Relaxed surfaces of MnFeCo6 (Amm2)

Miller indices refer to the conventional cell with roughly a = 3.9 Å, b = 5.8 Å, c = 7.9 Å. A slab's termination, or an adsorbate's site, needn't be the most stable one. Unless it was free, the lattice is the bulk crystal's, which may come from another functional.

A (122) slab (36 Co, 6 Fe and 6 Mn atoms, net moment 106.9 μB), relaxed in r2SCAN with the first 16 atoms held:
48
Lattice="4.9026 0 0 1.6164 9.2498 0 0 0 24.3496" pbc="T T F"
Co 4.1 5.808 11.147
Co 0.883 1.154 11.199
Co 3.312 1.168 11.174
Co 2.479 3.479 11.177
Mn 4.932 3.477 11.179
Fe 1.654 5.788 11.183
Co 3.308 8.109 11.168
Co 5.743 8.101 11.182
Fe 0.038 0.005 13.186
Co 2.484 0.025 13.151
Co 1.692 2.326 13.172
Co 4.126 2.318 13.186
Co 0.883 4.621 13.202
Co 3.312 4.635 13.177
Co 2.479 6.946 13.18
Mn 4.932 6.944 13.183
Mn 1.655 5.785 6.972
Co 0.862 1.199 7.181
Co 2.493 3.398 7.24
Fe 3.258 8.089 7.174
Co 5.73 8.146 7.226
Co 3.301 1.132 7.269
Co 4.948 3.475 7.27
Co 4.106 5.767 7.32
Co 4.951 6.949 9.148
Mn 0.042 0.015 9.16
Fe 1.646 2.312 9.16
Co 4.096 2.334 9.179
Co 3.274 4.611 9.152
Co 0.853 4.663 9.16
Co 2.498 6.923 9.16
Co 4.097 9.235 9.188
Co 0.868 1.162 15.151
Mn 3.319 1.169 15.206
Co 2.497 3.522 15.162
Fe 4.929 3.465 15.216
Co 1.692 5.795 15.203
Co 4.114 5.783 15.221
Co 3.333 8.129 15.187
Co 5.778 8.072 15.195
Co 0.042 0.017 17.081
Co 1.719 2.34 17.074
Co 0.867 4.623 17.079
Co 2.502 7.024 17.052
Co 2.509 0.013 17.165
Co 4.175 2.272 17.177
Fe 4.947 6.926 17.205
Mn 3.326 4.648 17.361

A (011) slab (18 Co, 3 Fe and 3 Mn atoms, net moment 53.9 μB), relaxed in r2SCAN with the first 8 atoms held:
24
Lattice="4.0043 0 0 0 4.9026 0 0 0 27.0149" pbc="T T F"
Co 2.002 1.591 11.769
Co 2.002 4.02 11.797
Co 0 0.776 12.935
Co 0 3.211 12.919
Co 2.002 2.419 14.052
Fe 2.002 4.865 14.093
Mn 0 1.587 15.246
Co 0 4.04 15.243
Co 2.002 0.018 7.337
Co 2.002 2.468 7.263
Co 0 1.586 8.236
Co 0 4.023 8.237
Co 2.002 0.824 9.465
Fe 2.002 3.255 9.454
Co 0 2.42 10.625
Mn 0 4.864 10.598
Co 2.002 0.744 16.425
Co 2.002 3.199 16.391
Co 0 4.821 17.532
Co 0 2.415 17.575
Co 2.002 4.058 18.656
Fe 2.002 1.626 18.762
Co 0 0.688 19.643
Mn 0 3.125 19.98

A (111) slab (24 Co, 4 Fe and 4 Mn atoms, net moment 72 μB), relaxed in r2SCAN with the first 12 atoms held:
32
Lattice="4.9026 0 0 1.6164 6.1202 0 0 0 25.6603" pbc="T T F"
Co 3.308 4.396 10.941
Co 5.743 4.384 10.952
Co 0.883 0.434 11.721
Co 3.312 0.456 11.702
Co 2.479 2.638 12.462
Mn 4.932 2.636 12.464
Fe 1.654 4.818 13.223
Co 4.1 4.849 13.197
Co 1.692 0.896 13.969
Co 4.126 0.883 13.98
Co 0.883 3.054 14.749
Co 3.312 3.076 14.731
Fe 3.374 5.718 7.281
Co 5.778 5.72 7.273
Co 0.9 1.798 7.944
Co 3.352 1.736 8.001
Co 2.482 3.924 8.63
Co 4.929 3.952 8.612
Mn 0.059 0.031 9.436
Co 2.499 0.007 9.453
Fe 1.658 2.212 10.18
Co 4.105 2.243 10.185
Co 2.478 5.246 15.457
Mn 4.931 5.249 15.506
Fe 4.907 1.297 16.249
Co 2.475 1.363 16.219
Co 4.136 3.517 17.034
Co 1.693 3.523 17.068
Co 3.297 5.723 17.654
Co 5.762 5.651 17.739
Co 0.812 1.736 18.342
Mn 3.243 1.764 18.576

A (211) slab (36 Co, 6 Fe and 6 Mn atoms, net moment 107.5 μB), relaxed in r2SCAN with the first 20 atoms held:
48
Lattice="4.9026 0 0 -1.6699 10.0859 0 0 0 24.8602" pbc="T T F"
Co -0.787 9.818 10.37
Co 1.642 9.844 10.359
Co 0.84 3.73 10.822
Co 3.308 3.745 10.815
Co 0.814 7.748 11.265
Fe 3.27 7.71 11.281
Mn 0.03 1.609 11.739
Co 2.479 1.612 11.738
Co 0.025 5.596 12.196
Co 2.499 5.57 12.207
Co 0.022 9.583 12.653
Co 2.457 9.568 12.659
Fe 1.654 3.462 13.119
Co 4.1 3.5 13.103
Co -0.807 7.45 13.576
Mn 1.646 7.447 13.577
Co 0.883 1.322 14.045
Co 3.312 1.348 14.034
Co 0.84 5.32 14.497
Co 3.308 5.335 14.49
Co 3.348 2.122 7.323
Co 0.925 2.264 7.269
Co 0.867 6.123 7.721
Fe 3.369 6.15 7.73
Mn -1.573 10.068 7.928
Co 2.542 0.069 8.164
Co 0.028 4.037 8.48
Co 2.494 4.02 8.495
Co 0.011 8.004 8.922
Co 2.453 7.987 8.989
Fe 1.667 1.889 9.443
Co 4.138 1.904 9.453
Co -0.8 5.857 9.925
Mn 1.656 5.859 9.916
Co 0.817 9.344 14.94
Fe 3.261 9.296 14.941
Mn 0 3.191 15.424
Co 2.445 3.204 15.366
Co 0.069 7.191 15.932
Co 2.512 7.151 15.897
Co 4.123 1.061 16.336
Co 1.679 1.082 16.401
Co -0.825 5.082 16.729
Fe 1.62 5.041 16.755
Co -0.844 9.065 17.066
Mn 1.587 9.015 17.313
Co 3.258 2.966 17.503
Co 0.813 2.916 17.631
